Relaxed crystal structures

Sr[B(OH)4]2 (P4/nnc), relaxed in r2SCAN+rVV10:
{"group": "P4/nnc", "origin": 1, "cell": {"a": 6.513, "c": 8.246}, "sites": [["Sr", "2a", 0, 0, 0], ["B", "4c", 0.5, 0, 0], ["O", "16k", 0.3558, 0.1146, 0.1051], ["H", "16k", 0.4295, 0.1821, 0.1916]]}

SrSO4·2H2O (C2/c), relaxed in r2SCAN+rVV10:
{"group": "C2/c", "cell": {"a": 6.5, "b": 15.277, "c": 5.812, "beta": 113.75}, "sites": [["Sr", "4e", 0, 0.164, 0.25], ["S", "4e", 0, 0.3289, 0.75], ["O", "8f", 0.084, 0.2741, 0.597], ["O", "8f", 0.1908, 0.3844, 0.9134], ["O", "8f", -0.2249, 0.0628, -0.1003], ["H", "8f", -0.2729, 0.0838, -0.2725], ["H", "8f", -0.2668, 0.0013, -0.1114]]}

Sr(H2PO4)2·H2O (P-1), relaxed in r2SCAN+rVV10:
{"group": "P-1", "cell": {"a": 6.528, "b": 5.652, "c": 12.108, "alpha": 94.65, "beta": 80.04, "gamma": 118.28}, "sites": [["Sr", "2i", 0.2149, 0.2567, 0.1106], ["P", "2i", -0.292, 0.2371, 0.1052], ["P", "2i", 0.3315, 0.619, 0.3871], ["O", "2i", -0.1844, 0.073, 0.0426], ["O", "2i", -0.3438, 0.4135, 0.041], ["O", "2i", -0.1129, 0.4084, 0.1896], ["O", "2i", -0.5369, 0.0519, 0.1783], ["O", "2i", 0.3786, 0.6036, 0.2608], ["O", "2i", 0.5817, 0.8085, 0.4236], ["O", "2i", 0.188, 0.7825, 0.4138], ["O", "2i", 0.2095, 0.3598, 0.4525], ["O", "2i", -0.0358, -0.1112, 0.2647], ["H", "2i", -0.1036, 0.5853, 0.2155], ["H", "2i", -0.559, -0.1232, 0.2075], ["H", "2i", -0.1766, -0.1221, 0.3136], ["H", "2i", 0.0675, -0.1027, 0.3165], ["H", "2i", 0.048, 0.7218, 0.4748], ["H", "2i", 0.6328, 0.7465, 0.4831]]}

(H3O)Sr(HSO4)(SO4) (P-1), relaxed in r2SCAN+rVV10:
{"group": "P-1", "cell": {"a": 6.446, "b": 4.92, "c": 14.118, "alpha": 92.51, "beta": 73.37, "gamma": 125.41}, "sites": [["Sr", "2i", 0.1461, 0.2128, 0.1144], ["S", "2i", -0.3862, 0.1311, 0.1106], ["S", "2i", 0.1874, 0.452, 0.3746], ["O", "2i", -0.2126, 0.071, 0.0338], ["O", "2i", -0.358, 0.434, 0.0756], ["O", "2i", -0.2876, 0.188, 0.1988], ["O", "2i", -0.6715, -0.1585, 0.1371], ["O", "2i", 0.2413, 0.364, 0.2762], ["O", "2i", 0.388, 0.5413, 0.4221], ["O", "2i", 0.1411, 0.714, 0.3782], ["O", "2i", -0.0855, 0.1187, 0.4367], ["O", "2i", -0.1902, -0.3413, 0.2948], ["H", "2i", -0.2514, 0.4491, 0.2581], ["H", "2i", -0.3534, -0.3785, 0.3491], ["H", "2i", -0.0583, -0.3114, 0.3273], ["H", "2i", -0.1305, 0.144, 0.5086]]}

Sr(HSO4)2·H2O (C2), relaxed in r2SCAN+rVV10:
{"group": "C2", "cell": {"a": 9.657, "b": 4.661, "c": 8.427, "beta": 79.87}, "sites": [["Sr", "2a", 0, 0, 0], ["S", "4c", 0.2758, -0.0851, 0.2311], ["O", "4c", 0.1272, -0.0093, 0.2364], ["O", "4c", 0.3651, 0.0344, 0.0866], ["O", "4c", 0.3003, -0.392, 0.2394], ["O", "4c", 0.3137, 0.0592, 0.3828], ["O", "2b", 0, 0.275, 0.5], ["H", "4c", 0.3847, -0.0593, 0.4315], ["H", "4c", 0.0469, 0.1504, 0.4122]]}

Sr2(ClO4)4·5H2O (C2), relaxed in r2SCAN+rVV10:
{"group": "C2", "cell": {"a": 12.645, "b": 6.829, "c": 9.198, "beta": 91.31}, "sites": [["Sr", "4c", -0.0038, 0, -0.2377], ["Cl", "4c", 0.3264, -0.0083, -0.2682], ["Cl", "4c", -0.3469, 0.0029, -0.2434], ["O", "4c", 0.2277, 0.0591, -0.2102], ["O", "4c", 0.409, 0.1312, -0.2329], ["O", "4c", 0.353, -0.1962, -0.2038], ["O", "4c", 0.3168, -0.0307, -0.4242], ["O", "4c", -0.2436, -0.0489, -0.2906], ["O", "4c", -0.4236, -0.1406, -0.2942], ["O", "4c", -0.3765, 0.194, -0.2979], ["O", "4c", -0.3462, 0.0062, -0.0838], ["O", "2a", 0, 0.226, 0], ["O", "4c", 0.1128, -0.1075, 0.0041], ["O", "4c", 0.1043, 0.0583, -0.5002], ["H", "4c", 0.0603, 0.3138, 0.0065], ["H", "4c", 0.1286, -0.2468, 0.0006], ["H", "4c", 0.1814, -0.0463, -0.0075], ["H", "4c", 0.1175, 0.1982, -0.4924], ["H", "4c", 0.1754, 0.0038, -0.4981]]}

(H3O)2Sr(SO4)2 (R-3), relaxed in r2SCAN+rVV10:
{"group": "R-3", "cell": {"a": 5.289, "c": 22.561}, "sites": [["Sr", "3a", 0, 0, 0], ["S", "6c", 0, 0, 0.3985], ["O", "6c", 0, 0, 0.3331], ["O", "18f", 0.3, 0.1977, 0.421], ["O", "6c", 0, 0, 0.202], ["H", "18f", 0.3293, 0.4852, 0.4489]]}

(H3O)2Sr(SO4)2 (P-3), relaxed in r2SCAN+rVV10:
{"group": "P-3", "cell": {"a": 5.259, "c": 7.844}, "sites": [["Sr", "1a", 0, 0, 0], ["S", "2d", "1/3", "2/3", 0.1894], ["O", "2d", "1/3", "2/3", 0.0014], ["O", "6g", 0.6352, 0.8664, 0.2535], ["O", "2d", "1/3", "2/3", -0.3827], ["H", "6g", 0.6636, 0.1513, 0.3364]]}

(H3O)2Sr(SO4)2 (C2), relaxed in r2SCAN+rVV10:
{"group": "C2", "cell": {"a": 10.011, "b": 4.589, "c": 9.968, "beta": 62.72}, "sites": [["Sr", "2a", 0, 0, 0], ["S", "4c", 0.2137, -0.0917, 0.2194], ["O", "4c", 0.078, 0.0124, 0.209], ["O", "4c", 0.3525, 0.0274, 0.0957], ["O", "4c", 0.2254, -0.4091, 0.2131], ["O", "4c", 0.1989, 0.0133, 0.3687], ["O", "4c", -0.0853, 0.3801, 0.4159], ["H", "4c", -0.0131, 0.2508, 0.3311], ["H", "4c", -0.1741, 0.4356, 0.3936], ["H", "4c", -0.1267, 0.2606, 0.5111]]}

(H3O)2Sr(SO4)2 (R-3c), relaxed in r2SCAN+rVV10:
{"group": "R-3c", "cell": {"a": 5.289, "c": 45.253}, "sites": [["Sr", "6b", 0, 0, 0], ["S", "12c", 0, 0, 0.3008], ["O", "12c", 0, 0, 0.3334], ["O", "36f", 0.3666, 0.1355, 0.0437], ["O", "12c", 0, 0, 0.3988], ["H", "36f", 0.3374, 0.8481, 0.0576]]}
